Relaxed structures: Pm-3m TbMg(110) on Pnma CsPbBr3(010)

6 cells of TbMg(110) on 2 of CsPbBr3(010), with [001] along [001]; the film is strained by +4.9% and +4.8% in the plane and −2.2% along its normal. The learned potential PET-MAD placed the film on the substrate, for up to three pairs of terminations. DFT then relaxed up to 6 Å on each side of the interface, with the rest of the substrate held and the rest of the film rigid, and the same atoms of each slab alone.

The interface (48 Br, 16 Cs, 30 Mg, 16 Pb and 30 Tb atoms), relaxed in r2SCAN+rVV10:
140
Lattice="7.9385 0 0 0 16.858 0 0 0 48" pbc="T T F"
Br 0.334 0.029 7.232
Br 3.622 4.257 7.237
Br 0.334 8.458 7.232
Br 3.622 12.686 7.237
Cs 7.91 3.66 7.519
Cs 4.011 7.874 7.519
Cs 7.91 12.089 7.519
Cs 4.011 16.303 7.519
Br 5.485 1.664 9.839
Br 6.424 5.88 9.841
Br 5.485 10.093 9.839
Br 6.424 14.309 9.841
Pb 3.96 4.213 10.16
Pb 0.011 8.424 10.156
Pb 3.96 12.642 10.16
Pb 0.011 16.853 10.156
Br 1.503 2.573 10.629
Br 2.468 6.785 10.628
Br 1.503 11.002 10.629
Br 2.468 15.214 10.628
Cs 3.791 0.582 13.191
Br 4.482 4.184 13.191
Cs 0.179 4.796 13.191
Br 7.426 8.398 13.191
Cs 3.791 9.011 13.191
Br 4.482 12.613 13.191
Cs 0.179 13.225 13.191
Br 7.426 16.827 13.191
Br 1.507 2.561 15.722
Br 2.463 6.776 15.722
Br 1.507 10.99 15.722
Br 2.463 15.204 15.722
Pb 0 0 16.13
Pb 3.969 4.215 16.13
Pb 0 8.429 16.13
Pb 3.969 12.643 16.13
Br 5.476 1.653 16.538
Br 6.432 5.868 16.538
Br 5.476 10.083 16.538
Br 6.432 14.297 16.538
Br 0.513 0.031 19.069
Cs 7.76 3.633 19.069
Br 3.457 4.245 19.069
Cs 4.148 7.847 19.069
Br 0.513 8.46 19.069
Cs 7.76 12.062 19.069
Br 3.457 12.674 19.069
Cs 4.148 16.276 19.069
Br 5.476 1.653 21.6
Br 6.432 5.868 21.6
Br 5.476 10.083 21.6
Br 6.432 14.297 21.6
Pb 0 0 22.009
Pb 3.969 4.215 22.009
Pb 0 8.429 22.009
Pb 3.969 12.643 22.009
Br 1.507 2.561 22.417
Br 2.463 6.776 22.417
Br 1.507 10.99 22.417
Br 2.463 15.204 22.417
Cs 0.046 5.051 24.643
Cs 3.922 0.547 24.724
Cs 3.877 8.986 24.794
Cs 7.715 12.793 24.76
Br 4.53 4.195 24.936
Br 7.544 8.662 24.932
Br 4.179 12.668 25.042
Br 7.663 16.444 25.007
Br 1.727 2.65 26.639
Pb 7.279 1.506 27.345
Pb 2.571 5.836 27.563
Pb 2.382 13.443 27.734
Br 2.255 10.533 27.839
Br 6.399 11.403 28.125
Br 2.292 16.388 28.101
Br 6.606 4.474 28.166
Br 6.24 15.22 28.19
Pb 4.593 7.746 28.589
Br 0.316 7.762 28.613
Br 4.42 2.021 29.113
Tb 4.324 10.486 29.951
Tb 4.414 4.897 30.136
Tb 0.425 10.49 30.094
Mg 1.976 2.035 30.206
Tb 0.504 4.99 30.225
Mg 6.335 13.222 30.195
Tb 0.341 15.973 30.201
Tb 4.293 16.007 30.195
Mg 2.363 7.683 30.448
Mg 6.724 1.961 30.494
Mg 6.492 7.713 30.627
Mg 2.424 13.253 30.621
Mg 6.367 10.451 32.725
Mg 2.422 10.587 32.736
Mg 6.423 4.935 32.818
Mg 2.376 16.1 32.822
Mg 6.36 16.254 32.814
Tb 4.345 2.104 32.88
Mg 2.425 4.963 32.857
Tb 4.354 7.723 32.899
Tb 0.308 13.321 32.892
Tb 4.516 13.341 32.942
Tb 0.506 2.154 33.007
Tb 0.485 7.727 33.099
Mg 2.418 2.104 35.519
Mg 6.387 2.104 35.519
Tb 0.433 4.914 35.519
Tb 4.402 4.914 35.519
Mg 2.418 7.724 35.519
Mg 6.387 7.724 35.519
Tb 0.433 10.533 35.519
Tb 4.402 10.533 35.519
Mg 2.418 13.343 35.519
Mg 6.387 13.343 35.519
Tb 0.433 16.153 35.519
Tb 4.402 16.153 35.519
Mg 2.419 4.917 38.092
Mg 6.388 4.917 38.092
Mg 2.419 10.536 38.092
Mg 6.388 10.536 38.092
Mg 2.419 16.155 38.092
Mg 6.388 16.155 38.092
Tb 0.429 2.105 38.174
Tb 4.398 2.105 38.174
Tb 0.429 7.724 38.174
Tb 4.398 7.724 38.174
Tb 0.429 13.344 38.174
Tb 4.398 13.344 38.174
Tb 0.429 4.907 40.601
Tb 4.399 4.907 40.601
Tb 0.429 10.526 40.601
Tb 4.399 10.526 40.601
Tb 0.429 16.145 40.601
Tb 4.399 16.145 40.601
Mg 2.415 2.099 40.777
Mg 6.385 2.099 40.777
Mg 2.415 7.719 40.777
Mg 6.385 7.719 40.777
Mg 2.415 13.338 40.777
Mg 6.385 13.338 40.777

The strained slab of Pm-3m TbMg(110) alone (30 Mg and 30 Tb atoms), relaxed in r2SCAN+rVV10:
60
Lattice="7.9385 0 0 0 16.858 0 0 0 24" pbc="T T F"
Mg 2.441 2.241 6.725
Mg 6.41 2.241 6.725
Mg 2.441 7.86 6.725
Mg 6.41 7.86 6.725
Mg 2.441 13.479 6.725
Mg 6.41 13.479 6.725
Tb 0.457 5.05 6.936
Tb 4.426 5.05 6.936
Tb 0.457 10.67 6.936
Tb 4.426 10.67 6.936
Tb 0.457 16.289 6.936
Tb 4.426 16.289 6.936
Tb 0.456 2.243 9.314
Tb 4.425 2.243 9.314
Tb 0.456 7.862 9.314
Tb 4.425 7.862 9.314
Tb 0.456 13.482 9.314
Tb 4.425 13.482 9.314
Mg 2.441 5.053 9.438
Mg 6.41 5.053 9.438
Mg 2.441 10.672 9.438
Mg 6.41 10.672 9.438
Mg 2.441 16.291 9.438
Mg 6.41 16.291 9.438
Mg 2.442 2.244 12
Mg 6.411 2.244 12
Tb 0.457 5.054 12
Tb 4.426 5.054 12
Mg 2.442 7.864 12
Mg 6.411 7.864 12
Tb 0.457 10.673 12
Tb 4.426 10.673 12
Mg 2.442 13.483 12
Mg 6.411 13.483 12
Tb 0.457 16.293 12
Tb 4.426 16.293 12
Mg 2.443 5.057 14.573
Mg 6.413 5.057 14.573
Mg 2.443 10.676 14.573
Mg 6.413 10.676 14.573
Mg 2.443 16.296 14.573
Mg 6.413 16.296 14.573
Tb 0.454 2.245 14.655
Tb 4.423 2.245 14.655
Tb 0.454 7.864 14.655
Tb 4.423 7.864 14.655
Tb 0.454 13.484 14.655
Tb 4.423 13.484 14.655
Tb 0.454 5.047 17.082
Tb 4.423 5.047 17.082
Tb 0.454 10.666 17.082
Tb 4.423 10.666 17.082
Tb 0.454 16.285 17.082
Tb 4.423 16.285 17.082
Mg 2.44 2.239 17.258
Mg 6.409 2.239 17.258
Mg 2.44 7.859 17.258
Mg 6.409 7.859 17.258
Mg 2.44 13.478 17.258
Mg 6.409 13.478 17.258

The interface (48 Br, 16 Cs, 30 Mg, 16 Pb and 30 Tb atoms), relaxed in r2SCAN+rVV10:
140
Lattice="7.9385 0 0 0 16.858 0 0 0 48" pbc="T T F"
Br 1.505 2.503 6.973
Br 2.477 6.724 6.973
Br 1.505 10.932 6.973
Br 2.477 15.153 6.973
Pb 3.928 4.142 7.195
Pb 0.044 8.354 7.196
Pb 3.928 12.571 7.195
Pb 0.044 16.783 7.196
Br 5.606 1.722 7.754
Br 6.309 5.936 7.761
Br 5.606 10.151 7.754
Br 6.309 14.365 7.761
Br 0.515 0.004 10.021
Br 3.457 4.221 10.026
Br 0.515 8.433 10.021
Br 3.457 12.65 10.026
Cs 7.768 3.653 10.072
Cs 4.153 7.87 10.071
Cs 7.768 12.082 10.072
Cs 4.153 16.299 10.071
Br 5.476 1.653 12.618
Br 6.432 5.868 12.618
Br 5.476 10.083 12.618
Br 6.432 14.297 12.618
Pb 0 0 13.026
Pb 3.969 4.215 13.026
Pb 0 8.429 13.026
Pb 3.969 12.643 13.026
Br 1.507 2.561 13.434
Br 2.463 6.776 13.434
Br 1.507 10.99 13.434
Br 2.463 15.204 13.434
Cs 3.791 0.582 15.965
Br 4.482 4.184 15.965
Cs 0.179 4.796 15.965
Br 7.426 8.398 15.965
Cs 3.791 9.011 15.965
Br 4.482 12.613 15.965
Cs 0.179 13.225 15.965
Br 7.426 16.827 15.965
Br 1.507 2.561 18.496
Br 2.463 6.776 18.496
Br 1.507 10.99 18.496
Br 2.463 15.204 18.496
Pb 0 0 18.905
Pb 3.969 4.215 18.905
Pb 0 8.429 18.905
Pb 3.969 12.643 18.905
Br 5.476 1.653 19.313
Br 6.432 5.868 19.313
Br 5.476 10.083 19.313
Br 6.432 14.297 19.313
Br 0.513 0.031 21.844
Cs 7.76 3.633 21.844
Br 3.457 4.245 21.844
Cs 4.148 7.847 21.844
Br 0.513 8.46 21.844
Cs 7.76 12.062 21.844
Br 3.457 12.674 21.844
Cs 4.148 16.276 21.844
Br 5.795 1.809 24.249
Br 6.077 6.035 24.267
Br 5.793 10.228 24.253
Br 6.124 14.42 24.366
Pb 3.937 4.031 24.756
Pb 0.015 8.285 24.763
Pb 3.953 12.512 24.895
Pb 7.926 16.675 24.925
Br 1.83 2.099 24.951
Br 1.948 10.391 24.953
Br 2.025 6.205 25.091
Br 2.098 14.707 25.073
Cs 7.619 4.112 26.848
Cs 4.263 8.241 26.823
Cs 4.137 0.161 26.923
Cs 7.571 12.203 26.894
Br 4.164 3.537 28.459
Br 0.113 8.824 28.457
Br 4.207 13.92 28.5
Br 0.155 15.252 28.514
Mg 0.157 0.647 30.464
Mg 4.152 11.699 30.468
Tb 2.15 3.37 30.643
Mg 0.166 6.071 30.589
Mg 4.14 6.28 30.588
Tb 2.151 8.984 30.649
Tb 2.166 14.6 30.608
Tb 6.132 14.604 30.647
Tb 6.123 3.367 30.694
Tb 6.119 8.981 30.678
Mg 4.147 0.527 30.801
Mg 0.177 11.818 30.791
Tb 2.063 0.548 33.136
Tb 2.157 6.181 33.131
Tb 6.125 6.177 33.144
Tb 2.25 11.81 33.139
Tb 6.042 11.81 33.147
Tb 6.217 0.549 33.154
Mg 4.124 3.327 33.196
Mg 0.185 3.402 33.224
Mg 0.18 9.03 33.195
Mg 4.13 8.959 33.221
Mg 0.187 14.555 33.173
Mg 4.133 14.662 33.174
Mg 0.172 0.56 35.792
Mg 4.141 0.56 35.792
Tb 2.157 3.369 35.792
Tb 6.126 3.369 35.792
Mg 0.172 6.179 35.792
Mg 4.141 6.179 35.792
Tb 2.157 8.989 35.792
Tb 6.126 8.989 35.792
Mg 0.172 11.799 35.792
Mg 4.141 11.799 35.792
Tb 2.157 14.608 35.792
Tb 6.126 14.608 35.792
Tb 2.153 0.56 38.447
Tb 6.122 0.56 38.447
Mg 0.174 3.372 38.365
Mg 4.143 3.372 38.365
Tb 2.153 6.18 38.447
Tb 6.122 6.18 38.447
Mg 0.174 8.992 38.365
Mg 4.143 8.992 38.365
Tb 2.153 11.799 38.447
Tb 6.122 11.799 38.447
Mg 0.174 14.611 38.365
Mg 4.143 14.611 38.365
Tb 2.153 3.362 40.874
Tb 6.122 3.362 40.874
Tb 2.153 8.981 40.874
Tb 6.122 8.981 40.874
Tb 2.153 14.601 40.874
Tb 6.122 14.601 40.874
Mg 0.17 0.555 41.05
Mg 4.139 0.555 41.05
Mg 0.17 6.174 41.05
Mg 4.139 6.174 41.05
Mg 0.17 11.793 41.05
Mg 4.139 11.793 41.05
